Relaxed crystal structures

La4Co4O11 (Pm), relaxed in r2SCAN+U:
{"group": "Pm", "cell": {"a": 5.603, "b": 7.776, "c": 5.508, "beta": 90.19}, "sites": [["La", "1a", 0.035, 0, 0.975], ["La", "1a", 0.5192, 0, 0.4965], ["La", "1b", 0.4481, 0.5, 0.4845], ["La", "1b", 0.9501, 0.5, 0.0074], ["Co", "2c", -0.0154, 0.2572, 0.4937], ["Co", "2c", 0.49, 0.2472, -0.0144], ["O", "1a", 0.472, 0, 0.0652], ["O", "1b", 0.0238, 0.5, 0.5871], ["O", "1b", 0.5096, 0.5, 0.9134], ["O", "2c", 0.7197, 0.2805, 0.2844], ["O", "2c", 0.7803, 0.195, 0.7501], ["O", "2c", 0.252, 0.1935, 0.6927], ["O", "2c", 0.1929, 0.2797, 0.2188]]}
